Relaxed structures: P63mc PbI2(0001) [4H polytype] on Fdd2 Ba3P4(010)

5 cells of PbI2(0001) on 2 of Ba3P4(010), with [1-100] along [101]; the film is strained by +4.1% and −2.6% in the plane and −0.9% along its normal. The learned potential PET-MAD placed the film on the substrate, for up to three pairs of terminations. DFT then relaxed up to 6 Å on each side of the interface, with the rest of the substrate held and the rest of the film rigid, and the same atoms of each slab alone.

The interface (30 Ba, 40 I, 40 P and 20 Pb atoms), relaxed in r2SCAN+rVV10:
130
Lattice="3.0919 7.4118 0 -9.2758 7.4118 0 0 0 64" pbc="T T F"
Ba -4.43 3.88 7.668
P -1.358 5.068 7.736
Ba -7.522 11.292 7.668
P -4.45 12.479 7.736
P -6.206 8.542 9.011
P -0.022 8.542 9.011
P -6.222 6.246 9.066
P -0.038 6.246 9.066
Ba -3.05 7.273 9.297
Ba -6.142 14.685 9.297
P -7.563 9.699 10.41
P -1.379 9.699 10.41
Ba -1.422 3.569 10.611
Ba -4.514 10.981 10.611
Ba -6.131 7.348 12.164
Ba 0.053 7.348 12.164
P -2.956 5.961 12.269
P -6.048 13.373 12.269
P -1.584 4.859 13.618
P -4.676 12.271 13.618
P -1.584 2.552 13.73
Ba -4.635 3.706 13.674
P -4.676 9.964 13.73
Ba -7.727 11.118 13.674
P -6.054 8.847 15.067
P 0.13 8.847 15.067
Ba -9.222 7.49 15.152
Ba -3.039 7.49 15.152
Ba -1.493 3.784 16.751
P -4.508 5.141 16.835
P 1.676 5.141 16.835
Ba -4.585 11.195 16.751
P -3.13 6.258 18.172
Ba -6.181 7.412 18.228
Ba 0.003 7.412 18.228
P -6.222 13.67 18.172
P -0.038 1.154 18.285
P -3.13 8.565 18.285
P -1.416 2.271 19.621
P -4.508 9.683 19.621
Ba -7.677 11.04 19.706
Ba -1.493 11.04 19.706
Ba -3.039 7.334 21.305
Ba -6.13 14.746 21.305
P -6.054 5.977 21.39
P 0.13 5.977 21.39
P -4.676 4.859 22.726
P 1.508 4.859 22.726
Ba -1.543 3.706 22.783
P -7.768 9.964 22.839
P -1.584 9.964 22.839
Ba -4.635 11.118 22.783
P 0.107 1.447 24.176
P -2.965 8.854 24.192
Ba -6.107 7.49 24.259
Ba 0.002 7.478 24.328
Ba -7.626 11.262 25.812
Ba -4.569 3.849 25.858
P -4.476 12.567 26.002
P -1.401 5.176 26.159
P -6.182 6.325 27.337
Ba -9.206 7.559 27.258
P -6.161 8.631 27.252
P 0.006 6.334 27.465
P -0.038 8.618 27.462
Ba -3.1 7.448 27.555
P -7.477 9.751 28.597
P -1.388 9.854 28.759
Ba -4.626 11.212 28.894
Ba -1.147 3.563 28.953
I 1.205 7.899 31.115
I -2.927 5.591 31.212
Pb -1.15 9.88 31.422
I -7.463 6.271 31.607
I -4.386 9.305 31.727
I 1.146 3.793 31.79
Pb 0.13 1.251 33.51
Pb -0.56 5.816 33.593
Pb -4.899 6.84 33.825
Pb -5.431 11.56 33.785
I -1.691 3.296 34.979
I 2.03 6.305 35.41
I -2.39 7.663 35.383
I -2.83 11.802 35.416
I -6.575 8.953 35.459
I 0.853 3.718 38.661
I -3.476 5.201 38.661
I -7.804 6.683 38.661
I 0.235 8.165 38.661
I -4.094 9.648 38.661
Pb -1.772 3.188 40.523
Pb 1.938 6.152 40.523
Pb -2.391 7.635 40.523
Pb -6.719 9.117 40.523
Pb -3.009 12.082 40.523
I -0.08 1.182 42.384
I -0.699 5.629 42.384
I -5.028 7.112 42.384
I -1.317 10.076 42.384
I -5.646 11.559 42.384
I 0.979 3.632 45.662
I -3.35 5.114 45.662
I -7.679 6.597 45.662
I 0.36 8.079 45.662
I -3.969 9.561 45.662
Pb -0.104 1.194 47.524
Pb -0.722 5.641 47.524
Pb -5.051 7.123 47.524
Pb -1.341 10.088 47.524
Pb -5.669 11.57 47.524
I -1.797 3.202 49.385
I 1.913 6.167 49.385
I -2.416 7.649 49.385
I -6.744 9.132 49.385
I -3.034 12.097 49.385
I 0.761 3.797 52.677
I -3.568 5.279 52.677
I -7.896 6.761 52.677
I 0.142 8.244 52.677
I -4.186 9.726 52.677
Pb -1.861 3.262 54.533
Pb 1.85 6.227 54.533
Pb -2.479 7.709 54.533
Pb -6.808 9.191 54.533
Pb -3.097 12.156 54.533
I -0.154 1.251 56.397
I -0.772 5.698 56.397
I -5.101 7.181 56.397
I -1.39 10.145 56.397
I -5.719 11.628 56.397

The strained slab of P63mc PbI2(0001) [4H polytype] alone (40 I and 20 Pb atoms), relaxed in r2SCAN+rVV10:
60
Lattice="3.0919 7.4118 0 -9.2758 7.4118 0 0 0 38.4" pbc="T T F"
I 1.089 3.631 6.819
I -3.244 5.115 6.822
I -7.572 6.6 6.824
I 0.463 8.084 6.826
I -3.87 9.568 6.822
Pb -0.002 1.206 8.688
Pb -0.62 5.647 8.688
Pb -4.948 7.135 8.686
Pb -1.243 10.098 8.687
Pb -5.57 11.584 8.687
I -1.711 3.216 10.541
I 2.001 6.185 10.542
I -2.324 7.662 10.546
I -6.653 9.15 10.544
I -2.949 12.114 10.542
I 0.85 3.814 13.845
I -3.479 5.296 13.845
I -7.807 6.779 13.845
I 0.232 8.261 13.845
I -4.097 9.743 13.845
Pb -1.775 3.283 15.707
Pb 1.935 6.248 15.707
Pb -2.393 7.731 15.707
Pb -6.722 9.213 15.707
Pb -3.012 12.178 15.707
I -0.083 1.278 17.567
I -0.702 5.725 17.567
I -5.03 7.207 17.567
I -1.32 10.172 17.567
I -5.649 11.655 17.567
I 0.976 3.728 20.846
I -3.353 5.21 20.846
I -7.682 6.692 20.846
I 0.357 8.175 20.846
I -3.971 9.657 20.846
Pb -0.107 1.29 22.708
Pb -0.725 5.737 22.708
Pb -5.054 7.219 22.708
Pb -1.344 10.184 22.708
Pb -5.672 11.666 22.708
I -1.8 3.298 24.569
I 1.91 6.263 24.569
I -2.418 7.745 24.569
I -6.747 9.228 24.569
I -3.037 12.192 24.569
I 0.758 3.892 27.86
I -3.571 5.375 27.86
I -7.899 6.857 27.86
I 0.14 8.339 27.86
I -4.189 9.822 27.86
Pb -1.863 3.358 29.716
Pb 1.847 6.322 29.716
Pb -2.482 7.805 29.716
Pb -6.811 9.287 29.716
Pb -3.1 12.252 29.716
I -0.156 1.347 31.581
I -0.775 5.794 31.581
I -5.104 7.276 31.581
I -1.393 10.241 31.581
I -5.722 11.723 31.581
